Relaxed point defects in NSrF2NaCa (P3m1)

Each is one defect in a periodic cell, named by the atoms that it adds and removes. Nearby atoms may have rearranged, and its site needn't be the most stable one. Unless it was free, the lattice is the bulk crystal's, which may come from another functional.

One interstitial Ca atom (Ca10F18N9Na9Sr9, charge +2), loosely relaxed in r2SCAN:
55
Lattice="5.3677 -3.099 -8.4437 0 6.1981 -8.4437 5.3677 3.099 8.4437" pbc="T T T"
F 7.053 4.075 -13.754
F 5.326 1.053 -13.738
F 3.576 4.088 -13.74
Na 5.316 3.069 -12.497
F 5.309 -0.906 -11.24
F 3.58 2.065 -11.212
F 7.015 2.051 -11.237
F 1.872 5.048 -11.236
F 5.283 5.047 -11.236
Ca 6.742 3.891 -9.739
Ca 5.354 1.036 -9.614
Ca 3.574 4.122 -9.617
Ca 8.941 5.165 -9.575
N 7.158 0.001 -8.415
N 3.575 6.2 -8.415
N 3.573 0.061 -8.338
N 1.84 3.067 -8.336
N 5.311 3.068 -8.34
Sr 5.383 -1.042 -6.987
Sr 7.168 2.058 -6.983
Sr 1.789 5.185 -6.984
Sr 5.369 5.184 -6.983
Sr 3.578 2.066 -6.866
Sr 8.943 5.162 -6.831
F 8.939 1.143 -5.313
F 7.188 4.15 -5.295
F 5.461 7.172 -5.31
F 1.749 1.009 -5.235
F 5.402 1.008 -5.235
F 3.574 4.172 -5.234
Na 7.119 0.019 -4.072
Na 8.944 3.156 -4.054
Na 3.576 6.153 -4.072
Na 7.206 6.168 -4.055
Na 3.577 -0.042 -4.003
Na 1.754 3.117 -4.002
Na 5.398 3.116 -4.002
F 3.578 2.062 -2.798
F 7.216 2.196 -2.794
F 5.51 5.151 -2.795
Ca 8.947 1.51 -1.297
Ca 5.776 6.993 -1.293
Ca 1.81 1.047 -1.231
Ca 5.339 1.048 -1.232
Ca 3.578 4.101 -1.235
Ca 7.161 4.137 -1.174
N 7.2 -0.027 -0.111
N 3.575 6.253 -0.107
N 5.361 3.098 0.03
Sr 3.578 2.062 1.497
Sr 7.137 2.051 1.461
Sr 5.348 5.155 1.461
Na 5.404 3.118 4.372
F 3.579 2.063 5.116
N 5.314 3.068 8.338

F in place of one N atom (Ca9F19N8Na9Sr9, charge +2), loosely relaxed in r2SCAN:
54
Lattice="5.3677 -3.099 -8.4437 0 6.1981 -8.4437 5.3677 3.099 8.4437" pbc="T T T"
F 5.363 1.078 -13.757
F 3.62 4.106 -13.762
F 7.113 4.104 -13.752
Na 5.365 3.097 -12.454
Ca 5.362 1.04 -9.698
Ca 3.589 4.125 -9.691
Ca 7.141 4.124 -9.692
N 5.367 3.09 -8.43
Sr 5.373 -0.976 -6.983
Sr 3.569 2.069 -7.029
Sr 7.163 2.065 -7.025
Sr 1.84 5.135 -6.983
Sr 8.886 5.13 -6.976
Sr 5.366 5.167 -7.033
F 1.798 1.037 -5.27
F 5.364 0.991 -5.328
F 8.928 1.039 -5.269
F 7.184 4.149 -5.326
F 3.539 4.153 -5.323
F 5.361 7.213 -5.271
Na 3.576 -0.02 -4.044
Na 7.153 -0.015 -4.047
Na 1.773 3.108 -4.048
Na 5.364 3.097 -4.038
Na 8.962 3.107 -4.043
Na 3.558 6.206 -4.045
Na 7.168 6.207 -4.043
F 5.369 -1.016 -2.814
F 3.555 2.052 -2.802
F 7.176 2.051 -2.804
F 1.802 5.155 -2.812
F 5.368 5.186 -2.806
F 8.931 5.156 -2.811
Ca 1.9 1.102 -1.318
Ca 8.83 1.103 -1.323
Ca 5.362 7.089 -1.323
Ca 5.368 1.026 -1.223
Ca 3.576 4.135 -1.222
Ca 7.157 4.128 -1.223
N 3.506 0.006 -0.003
N 7.227 0.005 -0.003
N 1.758 3.042 -0.004
N 8.973 3.038 0.006
N 5.363 3.095 -0.014
N 3.611 6.255 -0.001
N 7.116 6.254 -0.003
Sr 7.14 2.068 1.448
Sr 5.364 5.148 1.446
Sr 3.586 2.073 1.451
Na 5.367 3.092 4.401
F 3.639 2.099 5.675
F 7.11 2.088 5.667
F 5.366 5.098 5.668
F 5.362 3.095 8.408

F in place of one Na atom (Ca9F19N9Na8Sr9, charge -2), relaxed in r2SCAN:
54
Lattice="5.3677 -3.099 -8.4437 0 6.1981 -8.4437 5.3677 3.099 8.4437" pbc="T T T"
F 5.345 3.069 -13.95
Ca 5.36 1.002 -9.677
Ca 3.56 4.126 -9.683
Ca 7.152 4.12 -9.693
N 5.358 3.088 -8.452
N 3.581 -0.009 -8.423
N 7.139 -0.012 -8.423
N 1.791 3.098 -8.423
N 8.927 3.097 -8.432
N 3.562 6.179 -8.426
N 7.154 6.176 -8.431
Sr 3.57 2.053 -7.011
Sr 7.146 2.051 -7.015
Sr 5.358 5.157 -7.017
Sr 5.357 -1.131 -6.882
Sr 1.71 5.191 -6.897
Sr 9 5.184 -6.911
F 1.769 1.026 -5.271
F 8.942 1.017 -5.274
F 5.359 1.07 -5.276
F 3.602 4.106 -5.279
F 7.118 4.107 -5.282
F 5.36 7.231 -5.273
Na 3.553 -0.004 -4.014
Na 7.176 -0.022 -4.024
Na 1.758 3.087 -4.02
Na 5.364 3.1 -4.02
Na 8.972 3.092 -4.025
Na 3.566 6.222 -4.029
Na 7.174 6.228 -4.03
F 3.552 2.05 -2.867
F 7.172 2.05 -2.868
F 5.37 5.183 -2.867
F 5.373 -0.796 -2.778
F 10.728 2.028 -2.759
F 2.002 5.048 -2.774
F 8.727 5.04 -2.774
F 3.607 8.271 -2.775
F 7.119 8.269 -2.763
Ca 5.359 0.991 -1.259
Ca 3.543 4.135 -1.26
Ca 7.173 4.136 -1.262
Ca 1.754 1.007 -1.211
Ca 8.96 1.013 -1.217
Ca 5.363 7.239 -1.217
N 5.359 3.086 -0.13
Sr 3.612 2.075 1.364
Sr 7.11 2.073 1.363
Sr 5.358 5.109 1.357
F 2.231 1.298 3.17
F 8.49 1.334 3.182
F 5.369 6.667 3.178
Na 5.365 3.097 4.407
N 5.354 3.088 8.362

F in place of one Sr atom (Ca9F19N9Na9Sr8, charge -1), loosely relaxed in r2SCAN:
54
Lattice="5.3677 -3.099 -8.4437 0 6.1981 -8.4437 5.3677 3.099 8.4437" pbc="T T T"
F 5.357 1.062 -13.69
Na 5.361 3.225 -12.588
Ca 3.559 4.091 -9.659
Ca 7.156 4.094 -9.66
Ca 5.357 0.934 -9.629
N 1.759 3.132 -8.383
N 5.36 3.095 -8.425
N 8.96 3.131 -8.389
N 3.556 6.188 -8.436
N 7.166 6.193 -8.435
F 5.345 -2.413 -7.222
Sr 3.628 1.927 -7.039
Sr 7.095 1.925 -7.039
Sr 1.801 5.218 -6.964
Sr 5.362 5.163 -7.007
Sr 8.913 5.206 -6.959
F 3.556 4.155 -5.276
F 7.156 4.151 -5.277
F 5.36 7.227 -5.265
F 1.802 1.034 -5.249
F 8.908 1.029 -5.248
F 5.359 1.206 -5.199
F 2 7.191 -5.141
F 8.728 7.193 -5.13
Na 3.65 -0.036 -4.109
Na 7.081 -0.041 -4.102
Na 1.809 3.149 -4.007
Na 5.355 3.104 -4.049
Na 8.905 3.137 -4.005
Na 3.619 6.23 -4.011
Na 7.101 6.233 -4.01
F 1.849 5.235 -2.852
F 8.874 5.235 -2.858
F 5.369 -1.025 -2.838
F 3.603 2.039 -2.847
F 7.12 2.038 -2.845
F 5.363 5.208 -2.825
Ca 1.85 1.113 -1.257
Ca 8.877 1.115 -1.254
Ca 3.612 4.162 -1.254
Ca 7.11 4.168 -1.257
Ca 5.362 1.056 -1.199
Ca 5.358 7.161 -1.21
N 1.904 3.147 -0.195
N 8.813 3.148 -0.189
N 5.361 9.216 -0.165
N 5.365 3.101 0.04
Sr 3.456 2.079 1.415
Sr 7.271 2.078 1.426
Sr 5.358 5.14 1.482
Na 5.361 3.076 4.406
F 5.356 5.156 5.6
F 3.66 2.083 5.675
F 7.063 2.092 5.68

F in place of one Sr atom (Ca9F19N9Na9Sr8, charge -3), loosely relaxed in r2SCAN:
54
Lattice="5.3677 -3.099 -8.4437 0 6.1981 -8.4437 5.3677 3.099 8.4437" pbc="T T T"
F 5.364 3.347 -14.113
Na 5.354 3.025 -12.118
Ca 5.362 0.932 -9.612
Ca 3.502 4.185 -9.642
Ca 7.221 4.186 -9.646
N 5.361 3.124 -8.5
N 1.785 3.138 -8.403
N 8.935 3.136 -8.406
Sr 3.609 2.01 -7.064
Sr 7.113 2.008 -7.063
Sr 5.359 5.198 -7.044
Sr 1.671 5.404 -6.983
Sr 9.056 5.404 -6.986
F 1.785 1.036 -5.28
F 8.92 1.036 -5.281
F 3.614 4.13 -5.287
F 7.097 4.13 -5.29
F 5.361 7.235 -5.293
F 5.365 1.21 -5.244
F 2.393 7.334 -5.239
F 8.335 7.338 -5.234
Na 3.63 -0.1 -4.198
Na 7.079 -0.118 -4.21
Na 1.822 3.066 -4.053
Na 5.364 3.104 -4.081
Na 8.896 3.066 -4.05
Na 3.68 6.176 -4.045
Na 7.04 6.174 -4.05
F 5.363 -0.999 -2.867
F 3.625 2.06 -2.93
F 7.103 2.084 -2.918
F 1.901 5.188 -2.904
F 5.361 5.165 -2.892
F 8.816 5.189 -2.905
F 10.73 2.057 -2.806
F 3.564 8.222 -2.817
F 7.155 8.222 -2.815
Ca 5.363 1.085 -1.298
Ca 3.59 4.206 -1.301
Ca 7.134 4.198 -1.303
Ca 5.36 7.238 -1.257
Ca 1.716 1.087 -1.217
Ca 9 1.09 -1.216
N 1.901 3.205 -0.191
N 8.825 3.203 -0.184
N 5.361 3.144 -0.085
N 3.589 0.049 -0.035
N 7.13 0.043 -0.032
Sr 3.511 2.146 1.323
Sr 7.211 2.143 1.321
Sr 5.361 5.204 1.4
F 5.353 6.866 3.27
Na 5.357 3.027 4.422
N 5.358 3.012 8.176

F in place of one Sr atom (Ca9F19N9Na9Sr8, charge -2, atomic moments summing to 0.7 μB), loosely relaxed in r2SCAN:
54
Lattice="5.3677 -3.099 -8.4437 0 6.1981 -8.4437 5.3677 3.099 8.4437" pbc="T T T"
F 5.356 3.425 -14.32
Na 5.367 3.098 -12.287
Ca 3.522 4.155 -9.655
Ca 5.356 0.918 -9.636
Ca 7.194 4.153 -9.647
N 5.354 3.103 -8.472
N 1.766 3.161 -8.405
N 8.96 3.157 -8.408
Sr 3.603 1.973 -7.069
Sr 7.117 1.98 -7.074
Sr 5.369 5.197 -7.044
Sr 1.73 5.344 -6.929
Sr 8.982 5.341 -6.934
F 1.791 1.039 -5.289
F 8.92 1.042 -5.293
F 5.364 1.225 -5.254
F 3.593 4.137 -5.29
F 7.12 4.14 -5.286
F 5.356 7.224 -5.298
F 10.726 3.829 -5.203
F 2.368 7.333 -5.186
F 8.349 7.332 -5.19
Na 3.642 -0.079 -4.197
Na 7.077 -0.076 -4.197
Na 1.797 3.074 -4.051
Na 5.359 3.101 -4.066
Na 8.916 3.078 -4.053
Na 3.688 6.194 -4.01
Na 7.032 6.196 -4.012
F 5.365 -1.006 -2.856
F 3.595 2.028 -2.91
F 7.129 2.031 -2.905
F 1.871 5.22 -2.888
F 8.855 5.215 -2.892
F 5.363 5.185 -2.847
F 3.641 8.262 -2.761
F 7.092 8.27 -2.762
Ca 1.816 1.098 -1.28
Ca 5.355 1.059 -1.272
Ca 8.907 1.097 -1.287
Ca 3.595 4.198 -1.288
Ca 7.126 4.202 -1.289
Ca 5.357 7.24 -1.212
N 1.903 3.164 -0.217
N 8.815 3.159 -0.212
N 5.364 3.135 -0.082
N 3.573 0.021 -0.027
N 7.146 0.029 -0.037
Sr 3.515 2.117 1.345
Sr 7.205 2.116 1.347
Sr 5.363 5.177 1.426
Na 5.364 3.052 4.392
F 5.359 5.14 5.608
N 5.362 3.048 8.182

F in place of one Ca atom (Ca8F19N9Na9Sr9, charge -1, atomic moments summing to 1.4 μB), loosely relaxed in r2SCAN:
54
Lattice="5.3677 -3.099 -8.4437 0 6.1981 -8.4437 5.3677 3.099 8.4437" pbc="T T T"
F 5.35 1.034 -13.748
F 3.577 4.094 -13.746
F 7.153 4.115 -13.695
Na 5.429 3.109 -12.391
Ca 5.384 0.984 -9.731
Ca 3.54 4.15 -9.733
N 1.849 3.088 -8.467
N 5.042 2.921 -8.387
F 6.99 4.218 -8.311
Sr 7.19 2.154 -7.17
Sr 8.882 5.077 -7.194
Sr 5.324 5.171 -7.059
Sr 5.372 -1.042 -7.035
Sr 1.773 5.134 -7.044
Sr 3.506 2.002 -6.948
F 5.367 1.029 -5.299
F 8.939 1.036 -5.306
F 3.587 4.128 -5.296
F 7.151 4.13 -5.286
F 5.374 7.199 -5.302
F 1.851 0.994 -5.163
Na 1.801 3.06 -4.05
Na 5.384 3.09 -4.089
Na 8.941 3.095 -4.098
Na 7.17 6.167 -4.081
Na 3.582 -0.01 -4.049
Na 7.156 -0.121 -3.914
Na 3.476 6.235 -3.898
F 5.191 -0.952 -2.899
F 3.608 2.051 -2.874
F 7.176 2.063 -2.864
F 1.762 4.927 -2.904
F 5.39 5.142 -2.875
F 8.949 5.133 -2.86
F 7.182 8.238 -2.868
Ca 1.791 1.03 -1.262
Ca 5.323 1.046 -1.294
Ca 8.983 1.027 -1.288
Ca 3.609 4.161 -1.258
Ca 5.343 7.171 -1.257
Ca 7.162 4.116 -1.243
N 3.559 0.005 -0.031
N 5.398 3.034 -0.014
N 1.789 3.091 -0.034
N 8.959 3.079 -0.022
N 7.131 0.359 0.058
N 3.911 5.989 0.079
Sr 3.58 2.085 1.408
Sr 7.172 2.148 1.499
Sr 5.455 5.106 1.474
Na 5.402 3.102 4.394
F 3.763 2.186 5.529
F 5.363 5.164 5.58
N 5.376 3.096 8.402

F in place of one Ca atom (Ca8F19N9Na9Sr9, charge -3), loosely relaxed in r2SCAN:
54
Lattice="5.3677 -3.099 -8.4437 0 6.1981 -8.4437 5.3677 3.099 8.4437" pbc="T T T"
N 5.363 3.105 -16.845
F 3.574 4.173 -13.603
Na 5.484 3.285 -12.287
F 5.372 -1.026 -11.185
F 3.584 2.1 -11.23
Ca 5.382 1.048 -9.581
Ca 3.652 4.107 -9.644
N 3.567 -0.013 -8.389
N 3.582 6.203 -8.397
N 7.15 -0.031 -8.302
N 5.193 2.999 -8.285
Sr 7.164 2.154 -7.067
Sr 1.788 5.126 -7.078
Sr 5.419 5.091 -7.042
Sr 8.896 5.095 -7.045
Sr 5.363 -1.041 -6.925
Sr 3.535 2.042 -6.936
F 3.883 3.923 -5.294
F 10.424 3.916 -5.301
F 7.159 -1.443 -5.223
F 5.342 1.094 -5.185
F 8.963 1.093 -5.184
F 7.154 4.135 -5.182
F 5.362 7.265 -5.164
F 1.783 1.094 -5.107
F 1.782 5.407 -4.773
Na 1.789 3.286 -4.057
Na 3.531 0.094 -3.967
Na 5.385 3.09 -3.956
Na 8.93 3.089 -3.958
Na 7.156 6.228 -3.996
Na 3.465 6.374 -3.853
Na 7.156 0.143 -3.842
F 1.789 -0.988 -2.808
F 5.158 -0.848 -2.823
F 7.161 2.122 -2.759
F 5.371 5.195 -2.783
F 3.579 2.074 -2.743
F 1.792 4.753 -2.446
Ca 1.791 1.075 -1.17
Ca 7.158 4.118 -1.168
Ca 5.294 7.205 -1.203
Ca 5.397 0.984 -1.132
Ca 8.911 0.983 -1.13
Ca 3.565 4.14 -1.131
N 7.156 6.183 -0.031
N 5.383 3.082 0.052
N 7.15 0.197 0.217
N 3.751 6.102 0.15
Sr 3.582 2.067 1.512
Sr 7.165 2.114 1.543
Sr 5.409 5.141 1.503
Na 5.411 3.191 4.477
F 3.79 2.249 5.625

F in place of one Ca atom (Ca8F19N9Na9Sr9, charge -2, atomic moments summing to 0.7 μB), relaxed in r2SCAN:
54
Lattice="5.3677 -3.099 -8.4437 0 6.1981 -8.4437 5.3677 3.099 8.4437" pbc="T T T"
N 5.37 3.097 -16.834
F 3.566 4.154 -13.625
Na 5.498 3.302 -12.253
F 5.367 -1.035 -11.174
F 3.585 2.114 -11.217
Ca 5.386 1.033 -9.589
Ca 3.655 4.11 -9.633
N 3.565 -0.012 -8.382
N 3.608 6.192 -8.405
N 7.166 -0.036 -8.314
N 5.228 2.983 -8.279
Sr 1.818 5.129 -7.061
Sr 7.132 2.074 -6.991
Sr 5.433 5.085 -7.033
Sr 8.94 5.161 -6.98
Sr 5.369 -1.036 -6.924
Sr 3.531 2.041 -6.94
F 3.861 3.919 -5.305
F 10.428 3.882 -5.321
F 7.162 -1.41 -5.235
F 5.342 1.101 -5.203
F 8.963 1.108 -5.204
F 7.166 4.129 -5.193
F 5.373 7.261 -5.172
F 1.741 1.103 -5.148
F 1.758 5.431 -4.78
Na 1.771 3.328 -4.073
Na 3.524 0.098 -3.968
Na 5.377 3.1 -3.966
Na 7.152 6.222 -3.994
Na 8.937 3.096 -3.946
Na 7.162 0.134 -3.821
Na 3.454 6.364 -3.849
F 1.773 -0.993 -2.795
F 5.143 -0.845 -2.803
F 7.154 2.122 -2.758
F 5.368 5.202 -2.775
F 3.583 2.078 -2.73
F 1.8 4.775 -2.429
Ca 1.795 1.06 -1.166
Ca 3.549 4.066 -1.175
Ca 7.155 4.114 -1.174
Ca 5.36 7.266 -1.24
Ca 5.402 0.98 -1.137
Ca 8.934 1.001 -1.138
N 7.113 6.182 -0.019
N 5.358 3.101 0.056
N 3.703 6.127 0.112
N 7.188 0.169 0.209
Sr 3.591 2.039 1.521
Sr 7.158 2.106 1.532
Sr 5.386 5.141 1.491
Na 5.39 3.192 4.462
F 3.803 2.235 5.64

N in place of one F atom (Ca9F17N10Na9Sr9, charge -2), loosely relaxed in r2SCAN:
54
Lattice="5.3677 -3.099 -8.4437 0 6.1981 -8.4437 5.3677 3.099 8.4437" pbc="T T T"
F 5.37 1.003 -13.698
Na 5.385 3.194 -12.455
N 5.373 5.166 -11.146
Ca 5.372 1.05 -9.665
Ca 3.699 4.201 -9.749
Ca 7.045 4.194 -9.745
N 5.37 -3.083 -8.443
N 3.592 -0.004 -8.443
N 5.367 3.062 -8.352
N 3.544 6.224 -8.357
N 7.196 6.217 -8.356
Sr 5.369 -1.03 -7.003
Sr 3.567 2.075 -7.03
Sr 7.178 2.076 -7.036
Sr 1.794 5.147 -7.034
Sr 8.952 5.149 -7.028
Sr 5.373 5.17 -7.007
F 5.368 1.169 -5.377
F 1.906 7.163 -5.376
F 8.829 7.171 -5.378
F 1.752 1.053 -5.258
F 8.976 1.053 -5.255
F 3.58 4.132 -5.271
F 7.157 4.129 -5.273
F 5.364 7.231 -5.269
Na 3.665 -0.051 -4.012
Na 7.078 -0.044 -4.007
Na 1.783 3.096 -4.042
Na 5.367 3.075 -4.036
Na 8.96 3.096 -4.041
Na 3.56 6.213 -4.036
Na 7.181 6.211 -4.039
F 5.372 5.165 -2.88
F 0.007 2.072 -2.83
F 3.512 2.174 -2.838
F 7.233 2.171 -2.838
F 1.857 5.058 -2.838
F 8.89 5.051 -2.837
Ca 5.374 0.898 -1.301
Ca 3.575 4.135 -1.253
Ca 7.164 4.129 -1.255
Ca 5.374 7.239 -1.255
Ca 1.803 1.026 -1.229
Ca 8.935 1.027 -1.224
N 1.783 3.09 0.001
N 5.368 3.127 -0.022
N 3.602 6.194 -0.02
N 7.14 6.187 -0.021
Sr 3.602 2.077 1.415
Sr 7.144 2.076 1.409
Sr 5.373 5.166 1.388
Na 5.37 3.114 4.401
F 3.715 2.074 5.608
F 7.038 2.07 5.597

N in place of one F atom (Ca9F17N10Na9Sr9, charge -1, atomic moments summing to 0.6 μB), loosely relaxed in r2SCAN:
54
Lattice="5.3677 -3.099 -8.4437 0 6.1981 -8.4437 5.3677 3.099 8.4437" pbc="T T T"
F 3.524 4.114 -13.769
F 7.217 4.1 -13.771
F 5.363 1.01 -13.709
Na 5.382 3.106 -12.449
N 5.377 5.166 -11.227
Ca 5.369 1.04 -9.679
Ca 3.628 4.16 -9.726
Ca 7.107 4.162 -9.721
N 5.368 -3.088 -8.444
N 3.592 -0.003 -8.442
N 7.15 0.002 -8.44
N 5.37 3.087 -8.401
N 3.561 6.206 -8.406
N 7.177 6.206 -8.404
Sr 5.372 -1.033 -6.998
Sr 3.567 2.072 -7.031
Sr 7.167 2.072 -7.022
Sr 1.789 5.16 -7.022
Sr 5.367 5.175 -7.017
Sr 8.954 5.16 -7.02
F 1.761 1.049 -5.269
F 8.963 1.047 -5.268
F 5.359 1.092 -5.327
F 3.579 4.128 -5.275
F 7.153 4.135 -5.274
F 5.371 7.234 -5.272
Na 3.6 -0.009 -4.004
Na 7.161 -0.01 -4.004
Na 1.789 3.086 -4.043
Na 5.37 3.085 -4.037
Na 8.953 3.097 -4.044
Na 3.573 6.203 -4.036
Na 7.175 6.208 -4.038
F 5.378 5.165 -2.866
F 0.008 2.068 -2.827
F 3.54 2.132 -2.829
F 7.214 2.146 -2.836
F 1.836 5.07 -2.843
F 8.908 5.08 -2.839
Ca 5.369 0.983 -1.273
Ca 3.57 4.131 -1.258
Ca 7.168 4.131 -1.253
Ca 5.368 7.242 -1.257
Ca 1.794 1.036 -1.231
Ca 8.944 1.035 -1.235
N 5.365 3.114 -0.025
N 3.582 6.2 -0.025
N 7.152 6.203 -0.025
Sr 3.591 2.068 1.416
Sr 7.148 2.076 1.411
Sr 5.376 5.169 1.396
Na 5.381 3.111 4.402
F 3.687 2.08 5.603
F 7.084 2.074 5.614

N in place of one Na atom (Ca9F18N10Na8Sr9, charge -4), loosely relaxed in r2SCAN:
54
Lattice="5.3677 -3.099 -8.4437 0 6.1981 -8.4437 5.3677 3.099 8.4437" pbc="T T T"
N 4.898 2.675 -14
Na 4.958 1.001 -12.555
Na 3.36 3.464 -12.563
F 8.799 5.09 -11.298
F 1.964 5.173 -11.23
F 3.566 1.955 -10.97
Ca 6.969 4.03 -9.734
Ca 3.438 4.104 -9.57
Ca 5.243 0.935 -9.5
N 8.823 2.998 -8.516
N 7.083 -0.067 -8.389
N 3.477 6.183 -8.415
N 5.246 3.06 -8.34
Sr 8.746 5.078 -7.187
Sr 7.051 1.997 -6.962
Sr 5.258 5.154 -6.977
Sr 3.352 2.004 -6.906
Sr 1.507 5.184 -6.882
Sr 5.226 -1.338 -6.824
F 1.179 3.27 -5.496
F 6.936 4.033 -5.468
F 3.33 -1.034 -5.401
F 8.897 0.899 -5.289
F 5.179 7.253 -5.297
F 5.33 1.136 -5.208
F 3.745 4.117 -5.182
Na 3.466 6.179 -4.054
Na 7.061 -0.034 -4.023
Na 5.484 3.17 -4.029
Na 3.593 0.24 -3.844
Na 2.131 3.11 -3.738
F 6.962 1.954 -2.776
F 3.701 2.102 -2.753
F 0.197 2.284 -2.799
F 5.15 5.065 -2.759
F 5.24 -0.878 -2.742
F 1.876 5.048 -2.722
Ca 8.793 1.03 -1.29
Ca 7.09 4.11 -1.279
Ca 5.285 7.139 -1.314
Ca 1.67 0.983 -1.214
Ca 5.262 1.013 -1.242
Ca 3.499 4.102 -1.209
N 6.98 -0.03 -0.114
N 7.034 6.133 -0.059
N 8.803 3.048 0.018
N 5.3 3.094 -0.035
Sr 7.016 2.007 1.399
Sr 3.526 2.051 1.398
Sr 5.25 5.124 1.413
F 2.077 1.272 3.137
F 6.864 3.88 3.174
Na 5.262 3.003 4.417
N 5.229 3.049 8.101

N in place of one Na atom (Ca9F18N10Na8Sr9, charge -3, atomic moments summing to 0.7 μB), relaxed in r2SCAN:
54
Lattice="5.3677 -3.099 -8.4437 0 6.1981 -8.4437 5.3677 3.099 8.4437" pbc="T T T"
N 4.797 2.612 -13.895
F 8.888 5.143 -11.304
F 1.891 5.141 -11.225
Ca 7.012 4.057 -9.732
Ca 3.483 4.12 -9.591
Ca 5.27 0.971 -9.545
N 8.857 3.041 -8.49
N 7.087 -0.032 -8.381
N 5.278 3.071 -8.358
N 3.491 6.18 -8.396
Sr 8.819 5.129 -7.201
Sr 7.089 2.037 -6.963
Sr 5.294 5.168 -6.984
Sr 3.404 2.021 -6.929
Sr 1.544 5.156 -6.87
Sr 5.233 -1.264 -6.839
F 3.294 -1.199 -5.378
F 0.949 3.317 -5.415
F 7.036 4.122 -5.384
F 7.386 -1.904 -5.307
F 8.936 0.952 -5.288
F 5.23 7.27 -5.306
F 5.346 1.12 -5.227
F 3.709 4.122 -5.206
Na 9.858 3.767 -4.204
Na 8.25 6.364 -4.191
Na 7.107 -0.026 -4.031
Na 5.477 3.168 -4.029
Na 3.545 6.213 -4.043
Na 3.595 0.173 -3.888
Na 2.077 3.163 -3.762
F 7 1.975 -2.78
F 3.641 2.073 -2.772
F 0.105 2.214 -2.781
F 5.199 5.087 -2.76
F 5.302 -0.861 -2.734
F 1.948 5.119 -2.717
F 8.886 5.02 -2.563
Ca 8.855 1.055 -1.294
Ca 7.108 4.106 -1.271
Ca 5.337 7.174 -1.3
Ca 1.695 1.003 -1.181
Ca 5.284 1.012 -1.244
Ca 3.515 4.119 -1.212
N 7.04 -0.027 -0.091
N 5.3 3.086 -0.06
N 8.855 3.061 0.026
N 7.075 6.155 -0.044
Sr 7.021 2.041 1.372
Sr 3.526 2.056 1.418
Sr 5.282 5.098 1.374
F 7.001 3.938 3.159
Na 5.352 3.053 4.391
N 5.269 3.068 8.215

N in place of one Sr atom (Ca9F18N10Na9Sr8, charge +1), loosely relaxed in r2SCAN:
54
Lattice="5.3677 -3.099 -8.4437 0 6.1981 -8.4437 5.3677 3.099 8.4437" pbc="T T T"
F 5.358 1.106 -13.727
Na 5.365 3.183 -12.526
Ca 5.363 0.962 -9.693
Ca 3.566 4.101 -9.665
Ca 7.158 4.096 -9.664
N 5.369 -2.816 -8.5
N 5.363 3.065 -8.425
N 1.747 3.167 -8.38
N 8.983 3.168 -8.386
N 3.518 6.196 -8.437
N 7.208 6.192 -8.435
N 5.364 -1.774 -7.909
Sr 3.631 1.937 -7.024
Sr 7.092 1.938 -7.017
Sr 5.359 5.159 -7.016
Sr 1.87 5.179 -6.898
Sr 8.851 5.178 -6.886
F 1.831 1.021 -5.266
F 8.895 1.028 -5.263
F 3.56 4.132 -5.308
F 7.155 4.135 -5.307
F 5.36 7.211 -5.295
F 5.361 1.204 -5.231
F 1.949 7.142 -5.183
F 8.776 7.137 -5.182
Na 3.693 -0.061 -4.155
Na 7.023 -0.066 -4.165
Na 1.815 3.128 -4.025
Na 5.367 3.094 -4.046
Na 8.916 3.129 -4.024
Na 3.605 6.229 -4.008
Na 7.113 6.227 -4.012
F 5.361 -1.03 -2.826
F 7.107 2.045 -2.83
F 3.625 2.053 -2.825
F 1.855 5.191 -2.815
F 5.364 5.224 -2.766
F 8.87 5.187 -2.815
F 3.7 8.277 -2.729
F 7.044 8.278 -2.732
Ca 1.965 1.113 -1.378
Ca 8.764 1.104 -1.379
Ca 5.366 7.132 -1.258
Ca 5.367 1.039 -1.209
Ca 3.623 4.16 -1.244
Ca 7.116 4.162 -1.243
N 1.851 3.068 -0.2
N 8.875 3.058 -0.207
N 5.367 3.101 0.034
Sr 3.49 2.062 1.455
Sr 7.243 2.06 1.452
Sr 5.362 5.154 1.495
Na 5.37 3.07 4.397
F 5.377 5.11 5.626

N in place of one Sr atom (Ca9F18N10Na9Sr8, charge +3), loosely relaxed in r2SCAN:
54
Lattice="5.3677 -3.099 -8.4437 0 6.1981 -8.4437 5.3677 3.099 8.4437" pbc="T T T"
F 5.369 1.135 -13.744
Na 5.372 3.26 -12.632
Ca 5.37 1.146 -9.813
Ca 3.575 4.117 -9.665
Ca 7.163 4.126 -9.668
N 5.374 3.043 -8.453
N 5.375 -2.4 -8.273
N 4.196 -0.357 -8.255
N 6.561 -0.354 -8.272
N 5.373 -1.036 -8.222
Sr 3.657 2.016 -6.962
Sr 5.363 5.172 -7.032
Sr 1.782 5.26 -6.962
Sr 8.951 5.261 -6.953
Sr 7.078 2.013 -6.948
F 3.574 4.126 -5.361
F 7.156 4.132 -5.356
F 5.366 7.241 -5.362
F 1.875 0.983 -5.304
F 8.863 0.979 -5.302
F 5.365 1.257 -5.16
F 1.982 7.118 -5.163
F 8.752 7.118 -5.159
Na 3.722 -0.083 -4.196
Na 7.021 -0.081 -4.192
Na 1.812 3.113 -4.063
Na 8.923 3.112 -4.059
Na 5.362 3.135 -4.018
Na 3.609 6.183 -4.017
Na 7.122 6.185 -4.019
F 5.371 -1.032 -2.839
F 10.732 2.072 -2.824
F 3.505 2.202 -2.682
F 7.242 2.199 -2.674
F 1.865 5.027 -2.678
F 8.871 5.023 -2.676
F 5.364 5.17 -2.718
F 3.733 8.269 -2.681
F 7.002 8.261 -2.678
Ca 1.889 0.977 -1.381
Ca 8.852 0.974 -1.372
Ca 3.676 4.191 -1.258
Ca 7.05 4.194 -1.267
Ca 5.361 7.123 -1.255
Ca 5.371 1.046 -1.222
N 3.532 0.024 -0.026
N 7.205 0.026 -0.017
N 5.369 3.126 0.034
N 3.592 6.187 0.033
N 7.134 6.186 0.029
Sr 3.489 2.021 1.48
Sr 7.242 2.02 1.485
Sr 5.365 5.175 1.547
Na 5.368 3.075 4.383
